Relaxed structures from a DFT study of Ag at the coincidence interface of Cu(111) with N-terminated wurtzite AlN(000-1)

They can include metastable forms and reference structures, such as a clean host or a free molecule. Learned potentials proposed many of the starting structures, and made any amorphous part.

A periodic cell (AgAl36Cu87N36), relaxed in r2SCAN with the first 31 atoms held:
160
Lattice="8.849 2.1896 0 -6.3207 6.5687 0 0 0 24.7168" pbc="T T T"
N 1.268 1.197 20.802
N 4.221 1.946 20.802
N 7.165 2.668 20.793
N -0.849 3.388 20.788
N 2.096 4.128 20.802
N 5.052 4.867 20.788
N -2.939 5.585 20.788
N -0.002 6.317 20.793
N 2.95 7.044 20.793
Al 0.83 2.898 21.421
Al 3.788 3.657 21.421
Al -4.21 4.382 21.43
Al 6.73 4.368 21.43
Al -1.256 5.09 21.43
Al 1.677 5.837 21.444
Al -3.354 7.285 21.421
Al -0.411 8.023 21.444
Al 2.526 8.738 21.444
Cu -1.247 3.169 23.728
Cu 5.062 5.321 23.728
Cu -2.551 5.35 23.728
Cu -0.003 0.985 23.821
Cu 6.315 3.136 23.768
Cu 0.018 5.347 23.768
Cu 2.548 5.335 23.821
Cu -5.069 5.356 23.768
Cu -1.281 7.52 23.821
Cu 1.264 7.533 23.75
Cu 2.514 0.971 23.884
Cu 3.793 3.137 23.884
Cu 1.278 3.162 23.884
Cu -3.8 4.605 1.125
Cu -1.268 4.619 1.125
Cu 6.328 4.609 1.125
Cu -0.009 2.428 1.175
Cu 2.527 2.421 1.214
Cu 5.071 2.414 1.187
Cu 7.585 2.415 1.168
Cu 1.262 4.628 1.187
Cu 3.802 4.615 1.174
Cu -5.072 6.79 1.185
Cu -2.531 6.79 1.174
Cu 0.004 6.804 1.168
Cu 2.521 6.803 1.168
Cu -1.275 1.692 3.221
Cu 1.253 1.687 3.231
Cu 3.795 1.685 3.231
Cu 6.321 1.691 3.237
Cu -2.533 3.879 3.204
Cu -0.015 3.882 3.225
Cu 2.524 3.886 3.231
Cu 5.06 3.886 3.226
Cu -3.793 6.058 3.225
Cu -1.267 6.062 3.221
Cu 1.256 6.071 3.236
Cu 3.794 6.072 3.221
Cu 2.524 8.253 3.236
Cu -0.01 0.962 5.284
Cu 2.518 0.958 5.278
Cu 3.791 3.148 5.277
Cu -1.275 3.157 5.304
Cu 1.259 3.155 5.279
Cu 6.321 3.158 5.302
Cu -5.059 5.331 5.301
Cu -2.537 5.332 5.303
Cu -0.015 5.342 5.302
Cu 2.526 5.343 5.284
Cu 5.059 5.341 5.303
Cu -1.269 7.525 5.284
Cu 1.259 7.53 5.297
Cu 0.009 2.424 7.332
Cu 2.521 2.415 7.331
Cu 5.062 2.41 7.332
Cu 1.254 4.619 7.332
Cu 3.784 4.584 7.332
Cu -5.076 6.784 7.331
Cu -2.553 6.804 7.333
Cu 7.597 2.41 7.36
Cu -3.801 4.579 7.395
Cu -1.294 4.618 7.397
Cu 6.336 4.616 7.396
Cu -0.013 6.814 7.362
Cu 2.506 6.779 7.36
Cu -1.157 1.664 9.405
Cu 1.287 1.652 9.409
Cu 3.8 1.727 9.409
Cu 0.012 3.884 9.375
Cu 2.48 3.865 9.41
Cu 5.053 3.853 9.375
Cu 3.712 5.975 9.404
Cu -3.819 6.073 9.374
Cu -1.311 6.173 9.407
Cu 6.375 1.769 9.462
Cu 1.153 6.072 9.464
Cu 2.565 8.158 9.461
Ag -2.534 3.875 9.993
Cu 2.681 0.864 11.405
Cu 1.103 3.056 11.405
Cu 3.791 3.328 11.406
Cu 6.42 3.676 11.433
Cu -4.653 4.982 11.431
Cu -0.511 5.161 11.431
Cu 0.113 0.748 11.451
Cu 2.289 5.338 11.451
Cu -1.149 7.729 11.452
Cu 1.258 7.523 11.577
N 6.714 4.336 13.246
N -4.229 4.407 13.247
N -1.225 5.09 13.246
N 8.821 2.186 13.286
N 0.846 2.9 13.312
N 3.781 3.639 13.312
N 1.705 5.848 13.284
N -3.367 7.295 13.312
N -0.416 7.99 13.284
Al -0.866 3.369 13.791
Al 5.045 4.886 13.791
Al -2.918 5.578 13.79
Al 1.268 1.202 13.885
Al 4.214 1.941 13.885
Al 7.139 2.67 13.889
Al 2.1 4.123 13.885
Al 0.006 6.291 13.889
Al 2.965 7.062 13.889
N -0.851 3.384 15.74
N 5.049 4.867 15.74
N -2.937 5.585 15.74
N 1.262 1.2 15.787
N 4.218 1.937 15.787
N 7.155 2.659 15.787
N 2.102 4.129 15.787
N 0.008 6.311 15.787
N 2.947 7.054 15.787
Al 0.831 2.909 16.365
Al 3.797 3.648 16.365
Al -4.203 4.376 16.352
Al 6.729 4.375 16.352
Al -1.264 5.085 16.352
Al 1.691 5.83 16.388
Al -3.366 7.279 16.365
Al -0.424 8.011 16.388
Al 2.523 8.752 16.388
N 0.84 2.908 18.282
N 3.792 3.643 18.282
N 6.735 4.369 18.27
N -1.261 5.094 18.27
N 1.688 5.83 18.29
N 4.638 6.564 18.27
N -3.368 7.287 18.282
N -0.422 8.015 18.29
N 2.525 8.75 18.29
Al 1.266 1.204 18.884
Al 4.215 1.939 18.884
Al 7.159 2.669 18.882
Al -0.848 3.391 18.873
Al 2.104 4.125 18.884
Al 5.055 4.863 18.873
Al -2.943 5.583 18.873
Al -0.001 6.311 18.882
Al 2.954 7.047 18.882

A periodic cell (AgAl36Cu87N36), relaxed in r2SCAN with the first 31 atoms held:
160
Lattice="8.849 2.1896 0 -6.3207 6.5687 0 0 0 24.7168" pbc="T T T"
N 1.268 1.197 20.802
N 4.221 1.946 20.802
N 7.165 2.668 20.793
N -0.849 3.388 20.788
N 2.096 4.128 20.802
N 5.052 4.867 20.788
N -2.939 5.585 20.788
N -0.002 6.317 20.793
N 2.95 7.044 20.793
Al 0.83 2.898 21.421
Al 3.788 3.657 21.421
Al -4.21 4.382 21.43
Al 6.73 4.368 21.43
Al -1.256 5.09 21.43
Al 1.677 5.837 21.444
Al -3.354 7.285 21.421
Al -0.411 8.023 21.444
Al 2.526 8.738 21.444
Cu -1.247 3.169 23.728
Cu 5.062 5.321 23.728
Cu -2.551 5.35 23.728
Cu -0.003 0.985 23.821
Cu 6.315 3.136 23.768
Cu 0.018 5.347 23.768
Cu 2.548 5.335 23.821
Cu -5.069 5.356 23.768
Cu -1.281 7.52 23.821
Cu 1.264 7.533 23.75
Cu 2.514 0.971 23.884
Cu 3.793 3.137 23.884
Cu 1.278 3.162 23.884
Cu -3.796 4.603 1.118
Cu -1.26 4.617 1.121
Cu 6.333 4.606 1.119
Cu -0.004 2.425 1.175
Cu 2.532 2.419 1.213
Cu 5.075 2.41 1.183
Cu 7.588 2.413 1.16
Cu 1.269 4.625 1.187
Cu 3.804 4.612 1.17
Cu -5.066 6.791 1.185
Cu -2.523 6.788 1.169
Cu 0.011 6.801 1.163
Cu 2.526 6.803 1.162
Cu -1.266 1.686 3.218
Cu 1.263 1.685 3.236
Cu 3.805 1.678 3.229
Cu 6.33 1.683 3.226
Cu -2.52 3.875 3.187
Cu 0 3.875 3.222
Cu 2.534 3.879 3.236
Cu 5.067 3.879 3.211
Cu -3.78 6.056 3.212
Cu -1.251 6.057 3.216
Cu 1.27 6.067 3.229
Cu 3.8 6.069 3.21
Cu 2.53 8.256 3.225
Cu 0.005 0.961 5.289
Cu 2.533 0.953 5.276
Cu 3.807 3.136 5.277
Cu 6.326 3.144 5.284
Cu -1.255 3.15 5.289
Cu 1.275 3.151 5.297
Cu -5.048 5.338 5.27
Cu -2.516 5.328 5.281
Cu 0.012 5.33 5.295
Cu 2.54 5.335 5.284
Cu 5.072 5.334 5.266
Cu -1.255 7.519 5.281
Cu 1.273 7.525 5.28
Cu 0.031 2.416 7.35
Cu 2.543 2.405 7.345
Cu 7.609 2.401 7.334
Cu -3.795 4.582 7.322
Cu 3.81 4.575 7.311
Cu 6.351 4.598 7.337
Cu -5.046 6.777 7.342
Cu -2.539 6.8 7.325
Cu 0.008 6.797 7.334
Cu 2.537 6.786 7.325
Cu 5.074 2.398 7.351
Cu -1.259 4.612 7.371
Cu 1.276 4.606 7.375
Cu -1.207 1.62 9.379
Cu 1.341 1.595 9.421
Cu 6.387 1.721 9.426
Cu -2.596 3.861 9.429
Cu 2.575 3.852 9.419
Cu 5.13 3.877 9.381
Cu -3.762 5.983 9.403
Cu 3.748 5.992 9.358
Cu 1.256 6.131 9.409
Cu -1.283 6.185 9.372
Cu 2.59 8.201 9.44
Cu 3.823 1.73 9.462
Ag -0.031 3.897 9.715
Cu 0.055 0.857 11.429
Cu 3.977 3.41 11.43
Cu -4.121 4.457 11.412
Cu 6.524 4.561 11.383
Cu -1.72 5.087 11.437
Cu 2.351 5.335 11.418
Cu -3.561 7.227 11.436
Cu -1.093 7.673 11.434
Cu 1.494 2.884 11.502
Cu 1.35 7.535 11.542
N 8.805 2.195 13.227
N 1.705 5.851 13.227
N -0.43 7.989 13.25
N 0.858 2.91 13.326
N 3.794 3.634 13.336
N 6.723 4.378 13.283
N -1.282 5.094 13.305
N 4.628 6.572 13.326
N -3.389 7.282 13.356
Al 7.121 2.677 13.832
Al -0.844 3.391 13.825
Al 0.001 6.286 13.828
Al 2.952 7.073 13.849
Al 1.245 1.201 13.889
Al 4.205 1.925 13.885
Al 2.109 4.141 13.886
Al 5.049 4.869 13.868
Al -2.954 5.584 13.899
N 1.25 1.201 15.793
N 4.211 1.934 15.791
N 7.148 2.664 15.754
N -0.845 3.391 15.761
N 2.104 4.137 15.788
N 5.048 4.861 15.785
N -2.952 5.587 15.804
N 0.004 6.31 15.753
N 2.939 7.059 15.764
Al 0.835 2.913 16.369
Al 3.792 3.641 16.378
Al 6.737 4.37 16.36
Al -1.26 5.093 16.362
Al 1.683 5.838 16.375
Al 4.625 6.564 16.373
Al -3.379 7.288 16.383
Al -0.423 8.01 16.368
Al 2.508 8.752 16.377
N 0.841 2.909 18.285
N 3.788 3.641 18.29
N 6.737 4.368 18.276
N -1.26 5.097 18.277
N 1.684 5.833 18.284
N 4.629 6.564 18.283
N -3.374 7.292 18.294
N -0.423 8.015 18.28
N 2.52 8.75 18.285
Al 1.259 1.205 18.885
Al 4.215 1.938 18.885
Al 7.156 2.667 18.882
Al -0.848 3.393 18.873
Al 2.102 4.129 18.884
Al 5.053 4.862 18.873
Al -2.946 5.585 18.872
Al -0.001 6.314 18.882
Al 2.946 7.049 18.884

A periodic cell (AgAl36Cu87N36), relaxed in r2SCAN with the first 31 atoms held:
160
Lattice="8.849 2.1896 0 -6.3207 6.5687 0 0 0 24.7168" pbc="T T T"
N 1.268 1.197 20.802
N 4.221 1.946 20.802
N 7.165 2.668 20.793
N -0.849 3.388 20.788
N 2.096 4.128 20.802
N 5.052 4.867 20.788
N -2.939 5.585 20.788
N -0.002 6.317 20.793
N 2.95 7.044 20.793
Al 0.83 2.898 21.421
Al 3.788 3.657 21.421
Al -4.21 4.382 21.43
Al 6.73 4.368 21.43
Al -1.256 5.09 21.43
Al 1.677 5.837 21.444
Al -3.354 7.285 21.421
Al -0.411 8.023 21.444
Al 2.526 8.738 21.444
Cu -1.247 3.169 23.728
Cu 5.062 5.321 23.728
Cu -2.551 5.35 23.728
Cu -0.003 0.985 23.821
Cu 6.315 3.136 23.768
Cu 0.018 5.347 23.768
Cu 2.548 5.335 23.821
Cu -5.069 5.356 23.768
Cu -1.281 7.52 23.821
Cu 1.264 7.533 23.75
Cu 2.514 0.971 23.884
Cu 3.793 3.137 23.884
Cu 1.278 3.162 23.884
Cu -3.8 4.605 1.118
Cu -1.267 4.62 1.118
Cu 6.328 4.608 1.118
Cu -0.009 2.426 1.169
Cu 2.528 2.421 1.21
Cu 5.071 2.414 1.182
Cu 7.583 2.414 1.159
Cu 1.263 4.627 1.182
Cu 3.8 4.615 1.17
Cu -5.071 6.792 1.181
Cu -2.529 6.791 1.169
Cu 0.006 6.803 1.16
Cu 2.522 6.805 1.16
Cu -1.274 1.689 3.211
Cu 1.255 1.685 3.227
Cu 3.796 1.686 3.227
Cu 6.321 1.686 3.223
Cu -2.532 3.879 3.187
Cu -0.013 3.878 3.211
Cu 2.524 3.885 3.227
Cu 5.058 3.886 3.212
Cu -3.79 6.06 3.211
Cu -1.264 6.062 3.212
Cu 1.261 6.07 3.223
Cu 3.792 6.073 3.212
Cu 2.522 8.256 3.222
Cu -0.007 0.962 5.277
Cu 2.524 0.959 5.273
Cu -1.273 3.152 5.28
Cu 1.258 3.15 5.273
Cu 3.789 3.151 5.272
Cu 6.312 3.152 5.276
Cu -5.058 5.342 5.276
Cu -2.532 5.335 5.28
Cu -0.004 5.336 5.277
Cu 2.527 5.341 5.277
Cu 5.056 5.343 5.279
Cu -1.269 7.527 5.277
Cu 1.26 7.53 5.275
Cu 0.006 2.419 7.33
Cu 2.522 2.415 7.332
Cu 5.043 2.424 7.332
Cu 7.585 2.416 7.321
Cu -3.805 4.597 7.346
Cu -1.274 4.613 7.347
Cu 1.253 4.594 7.333
Cu 3.784 4.591 7.331
Cu 6.324 4.603 7.346
Cu -5.052 6.796 7.331
Cu -2.545 6.803 7.331
Cu -0.011 6.799 7.322
Cu 2.52 6.787 7.322
Cu -1.218 1.668 9.384
Cu 1.283 1.667 9.418
Cu 3.791 1.713 9.419
Cu 6.299 1.726 9.358
Cu -2.533 3.874 9.434
Cu -0.047 3.884 9.424
Cu 2.498 3.862 9.419
Cu 5.084 3.904 9.422
Cu -3.788 6.021 9.421
Cu 1.229 6.026 9.36
Cu 3.749 6.026 9.385
Cu -1.283 6.116 9.385
Cu 2.569 8.245 9.356
Cu 2.619 0.84 11.422
Cu 1.117 3.122 11.423
Cu 3.842 3.283 11.423
Cu -3.961 4.443 11.401
Cu 6.549 4.551 11.401
Cu -1.329 4.834 11.402
Ag 1.261 7.525 11.439
Cu 0.064 0.902 11.451
Cu 2.449 5.306 11.453
Cu -1.254 7.607 11.453
N 8.822 2.213 13.263
N 0.848 2.915 13.327
N 3.794 3.628 13.326
N -4.205 4.381 13.301
N 6.724 4.368 13.301
N -1.258 5.082 13.301
N 1.729 5.831 13.263
N -3.382 7.288 13.327
N -0.441 7.976 13.263
Al 7.123 2.666 13.845
Al 0.018 6.278 13.846
Al 2.97 7.077 13.846
Al 1.259 1.212 13.893
Al 4.209 1.927 13.894
Al -0.848 3.38 13.86
Al 2.115 4.124 13.894
Al 5.046 4.864 13.86
Al -2.937 5.587 13.86
N 1.26 1.205 15.796
N 4.215 1.932 15.796
N 7.15 2.659 15.765
N -0.844 3.387 15.781
N 2.108 4.128 15.797
N 5.049 4.859 15.781
N -2.943 5.588 15.781
N 0.011 6.306 15.765
N 2.95 7.058 15.765
Al 0.839 2.911 16.383
Al 3.795 3.639 16.383
Al 6.734 4.365 16.366
Al -1.259 5.093 16.366
Al 1.694 5.836 16.374
Al 4.636 6.565 16.366
Al -3.373 7.284 16.383
Al -0.42 8.006 16.374
Al 2.516 8.751 16.374
N 0.843 2.908 18.294
N 3.791 3.639 18.294
N 6.737 4.365 18.279
N -1.259 5.096 18.279
N 1.689 5.832 18.284
N 4.634 6.564 18.279
N -3.37 7.289 18.294
N -0.421 8.013 18.284
N 2.523 8.75 18.284
Al 1.262 1.203 18.886
Al 4.217 1.937 18.886
Al 7.159 2.665 18.882
Al -0.848 3.392 18.874
Al 2.105 4.128 18.886
Al 5.055 4.862 18.875
Al -2.944 5.584 18.875
Al 0.002 6.312 18.882
Al 2.951 7.049 18.882

A periodic cell (AgAl36Cu87N36), relaxed in r2SCAN with the first 31 atoms held:
160
Lattice="8.849 2.1896 0 -6.3207 6.5687 0 0 0 24.7168" pbc="T T T"
N 1.268 1.197 20.802
N 4.221 1.946 20.802
N 7.165 2.668 20.793
N -0.849 3.388 20.788
N 2.096 4.128 20.802
N 5.052 4.867 20.788
N -2.939 5.585 20.788
N -0.002 6.317 20.793
N 2.95 7.044 20.793
Al 0.83 2.898 21.421
Al 3.788 3.657 21.421
Al -4.21 4.382 21.43
Al 6.73 4.368 21.43
Al -1.256 5.09 21.43
Al 1.677 5.837 21.444
Al -3.354 7.285 21.421
Al -0.411 8.023 21.444
Al 2.526 8.738 21.444
Cu -1.247 3.169 23.728
Cu 5.062 5.321 23.728
Cu -2.551 5.35 23.728
Cu -0.003 0.985 23.821
Cu 6.315 3.136 23.768
Cu 0.018 5.347 23.768
Cu 2.548 5.335 23.821
Cu -5.069 5.356 23.768
Cu -1.281 7.52 23.821
Cu 1.264 7.533 23.75
Cu 2.514 0.971 23.884
Cu 3.793 3.137 23.884
Cu 1.278 3.162 23.884
Cu -3.808 4.603 1.119
Cu -1.273 4.618 1.119
Cu 6.321 4.606 1.119
Cu -0.016 2.426 1.17
Cu 2.522 2.42 1.214
Cu 5.064 2.41 1.186
Cu 7.576 2.411 1.163
Cu 1.258 4.626 1.187
Cu 3.794 4.612 1.174
Cu -5.079 6.79 1.184
Cu -2.536 6.789 1.172
Cu 0 6.801 1.165
Cu 2.515 6.802 1.164
Cu -1.288 1.685 3.212
Cu 1.239 1.684 3.229
Cu 3.781 1.68 3.234
Cu 6.309 1.681 3.233
Cu -2.546 3.875 3.185
Cu -0.026 3.878 3.215
Cu 2.513 3.882 3.236
Cu 5.046 3.879 3.217
Cu -3.807 6.057 3.214
Cu -1.276 6.059 3.216
Cu 1.249 6.067 3.233
Cu 3.779 6.069 3.218
Cu 2.508 8.251 3.23
Cu -0.031 0.953 5.281
Cu 2.494 0.953 5.275
Cu -1.292 3.149 5.276
Cu 1.241 3.149 5.278
Cu 3.774 3.143 5.283
Cu 6.297 3.144 5.288
Cu -5.08 5.334 5.288
Cu -2.552 5.33 5.274
Cu -0.02 5.334 5.29
Cu 2.509 5.337 5.294
Cu 5.039 5.334 5.279
Cu -1.289 7.522 5.286
Cu 1.241 7.521 5.297
Cu -0.016 2.404 7.316
Cu 2.501 2.408 7.336
Cu 7.561 2.394 7.349
Cu -3.824 4.589 7.339
Cu -1.296 4.608 7.344
Cu 3.765 4.586 7.337
Cu 6.308 4.598 7.344
Cu -5.1 6.782 7.348
Cu -2.587 6.801 7.316
Cu -0.052 6.802 7.347
Cu 5.033 2.416 7.354
Cu 1.232 4.586 7.354
Cu 2.494 6.781 7.359
Cu -1.239 1.651 9.374
Cu 1.274 1.659 9.423
Cu 3.792 1.71 9.422
Cu -0.102 3.791 9.409
Cu 2.517 3.836 9.436
Cu -2.556 3.869 9.433
Cu 5.073 3.908 9.42
Cu -3.853 6.022 9.402
Cu 3.771 6.021 9.389
Cu -1.421 6.106 9.377
Cu 6.304 1.775 9.458
Cu 2.528 8.232 9.463
Ag 1.114 6.029 9.627
Cu 2.673 0.818 11.411
Cu 0.033 0.915 11.437
Cu 1.14 3.147 11.414
Cu 3.869 3.246 11.421
Cu -3.933 4.496 11.402
Cu 6.552 4.55 11.396
Cu -1.281 4.822 11.393
Cu -1.126 7.546 11.435
Cu 2.632 5.39 11.543
Cu 1.342 7.606 11.666
N 8.812 2.197 13.23
N -0.41 7.976 13.242
N 0.854 2.917 13.316
N 3.802 3.632 13.318
N -4.199 4.383 13.301
N 6.732 4.373 13.3
N -1.246 5.085 13.296
N 1.739 5.852 13.264
N -3.375 7.285 13.322
Al 7.128 2.675 13.848
Al 0.028 6.279 13.843
Al 1.26 1.208 13.869
Al 4.223 1.923 13.871
Al -0.84 3.384 13.857
Al 2.118 4.127 13.887
Al 5.055 4.866 13.86
Al -2.925 5.588 13.859
Al 2.984 7.082 13.862
N 1.261 1.203 15.778
N 4.224 1.932 15.779
N 7.157 2.661 15.761
N -0.839 3.388 15.778
N 2.113 4.13 15.789
N 5.054 4.86 15.779
N -2.936 5.587 15.778
N 0.017 6.308 15.761
N 2.957 7.062 15.77
Al 0.845 2.909 16.375
Al 3.801 3.638 16.376
Al -4.206 4.376 16.369
Al 6.74 4.368 16.365
Al -1.252 5.095 16.365
Al 1.699 5.836 16.374
Al -3.368 7.286 16.371
Al -0.415 8.007 16.372
Al 2.522 8.755 16.378
N 0.846 2.908 18.287
N 3.794 3.639 18.288
N 6.74 4.366 18.277
N -1.256 5.097 18.277
N 1.692 5.832 18.283
N 4.638 6.564 18.279
N -3.368 7.29 18.285
N -0.418 8.014 18.281
N 2.526 8.751 18.284
Al 1.266 1.204 18.886
Al 4.219 1.937 18.885
Al 7.162 2.666 18.883
Al -0.844 3.392 18.874
Al 2.107 4.128 18.885
Al 5.057 4.861 18.875
Al -2.941 5.586 18.874
Al 0.005 6.313 18.883
Al 2.954 7.049 18.883

A periodic cell (AgAl36Cu87N36), relaxed in r2SCAN with the first 31 atoms held:
160
Lattice="8.849 2.1896 0 -6.3207 6.5687 0 0 0 24.7168" pbc="T T T"
N 1.268 1.197 20.802
N 4.221 1.946 20.802
N 7.165 2.668 20.793
N -0.849 3.388 20.788
N 2.096 4.128 20.802
N 5.052 4.867 20.788
N -2.939 5.585 20.788
N -0.002 6.317 20.793
N 2.95 7.044 20.793
Al 0.83 2.898 21.421
Al 3.788 3.657 21.421
Al -4.21 4.382 21.43
Al 6.73 4.368 21.43
Al -1.256 5.09 21.43
Al 1.677 5.837 21.444
Al -3.354 7.285 21.421
Al -0.411 8.023 21.444
Al 2.526 8.738 21.444
Cu -1.247 3.169 23.728
Cu 5.062 5.321 23.728
Cu -2.551 5.35 23.728
Cu -0.003 0.985 23.821
Cu 6.315 3.136 23.768
Cu 0.018 5.347 23.768
Cu 2.548 5.335 23.821
Cu -5.069 5.356 23.768
Cu -1.281 7.52 23.821
Cu 1.264 7.533 23.75
Cu 2.514 0.971 23.884
Cu 3.793 3.137 23.884
Cu 1.278 3.162 23.884
Cu -3.8 4.602 1.115
Cu -1.266 4.616 1.114
Cu 6.328 4.603 1.116
Cu -0.01 2.422 1.167
Cu 2.528 2.418 1.21
Cu 5.071 2.409 1.183
Cu 7.584 2.409 1.158
Cu 1.265 4.623 1.182
Cu 3.802 4.611 1.17
Cu -5.072 6.788 1.179
Cu -2.53 6.787 1.167
Cu 0.007 6.799 1.158
Cu 2.523 6.8 1.159
Cu -1.276 1.678 3.207
Cu 1.252 1.68 3.224
Cu 3.794 1.677 3.227
Cu 6.322 1.676 3.224
Cu -2.532 3.87 3.178
Cu -0.012 3.872 3.205
Cu 2.528 3.878 3.228
Cu 5.059 3.875 3.214
Cu -3.793 6.054 3.207
Cu -1.264 6.054 3.204
Cu 1.264 6.063 3.222
Cu 3.795 6.066 3.21
Cu 2.524 8.247 3.222
Cu -0.01 0.947 5.275
Cu 2.51 0.951 5.27
Cu -1.273 3.139 5.262
Cu 1.26 3.146 5.268
Cu 3.793 3.134 5.277
Cu 6.316 3.133 5.281
Cu -5.059 5.33 5.281
Cu -2.536 5.324 5.262
Cu -0.002 5.328 5.267
Cu 2.535 5.334 5.277
Cu 5.06 5.328 5.273
Cu -1.27 7.513 5.273
Cu 1.266 7.518 5.279
Cu 0.01 2.397 7.302
Cu 2.516 2.404 7.334
Cu 5.058 2.392 7.349
Cu 7.594 2.393 7.343
Cu -3.807 4.578 7.335
Cu -1.278 4.602 7.313
Cu 1.266 4.605 7.323
Cu 3.793 4.568 7.325
Cu 6.333 4.579 7.332
Cu -5.073 6.768 7.349
Cu -2.57 6.796 7.299
Cu 0.004 6.796 7.313
Cu 2.52 6.77 7.346
Cu -0.003 3.842 9.312
Cu -1.302 6.158 9.278
Cu 1.282 1.622 9.418
Cu -1.2 1.66 9.385
Cu 3.791 1.714 9.42
Cu 6.364 1.718 9.435
Cu -2.546 3.836 9.391
Cu 2.491 3.857 9.416
Cu 5.092 3.869 9.406
Cu -3.797 5.995 9.41
Cu 3.749 5.989 9.384
Cu 1.19 6.053 9.434
Cu 2.543 8.169 9.452
Cu 0.012 0.807 11.431
Cu 2.647 0.82 11.415
Cu 1.109 3.07 11.402
Cu 3.831 3.334 11.417
Cu -3.979 4.431 11.395
Cu 6.487 4.464 11.396
Ag -1.159 4.835 11.357
Cu 2.392 5.373 11.429
Cu -1.182 7.676 11.426
Cu 1.234 7.499 11.556
N 8.813 2.201 13.24
N 1.713 5.859 13.233
N -0.42 7.981 13.234
N 0.841 2.921 13.316
N 3.792 3.636 13.325
N -4.203 4.386 13.299
N 6.725 4.374 13.301
N -3.381 7.289 13.321
N -1.255 5.09 13.459
Al 7.126 2.673 13.84
Al 2.971 7.078 13.835
Al 1.254 1.214 13.873
Al 4.214 1.929 13.877
Al -0.848 3.373 13.897
Al 2.106 4.138 13.873
Al 5.047 4.87 13.863
Al -2.948 5.593 13.89
Al 0.021 6.3 13.88
N 1.258 1.208 15.783
N 4.218 1.934 15.785
N 7.15 2.662 15.76
N -0.842 3.377 15.808
N 2.104 4.136 15.783
N 5.05 4.863 15.783
N -2.956 5.594 15.805
N 0.02 6.323 15.79
N 2.949 7.06 15.757
Al 0.844 2.911 16.385
Al 3.792 3.642 16.373
Al 6.731 4.363 16.376
Al -1.259 5.098 16.356
Al 1.698 5.84 16.382
Al 4.63 6.567 16.373
Al -3.376 7.292 16.383
Al -0.42 8.016 16.384
Al 2.517 8.754 16.37
N 0.846 2.909 18.295
N 3.789 3.641 18.287
N 6.735 4.365 18.286
N -1.259 5.099 18.278
N 1.691 5.833 18.289
N 4.632 6.564 18.284
N -3.371 7.295 18.294
N -0.422 8.019 18.29
N 2.523 8.752 18.282
Al 1.262 1.205 18.887
Al 4.215 1.94 18.887
Al 7.16 2.667 18.885
Al -0.847 3.394 18.87
Al 2.106 4.129 18.887
Al 5.052 4.862 18.875
Al -2.944 5.586 18.87
Al 0.001 6.314 18.88
Al 2.95 7.051 18.884
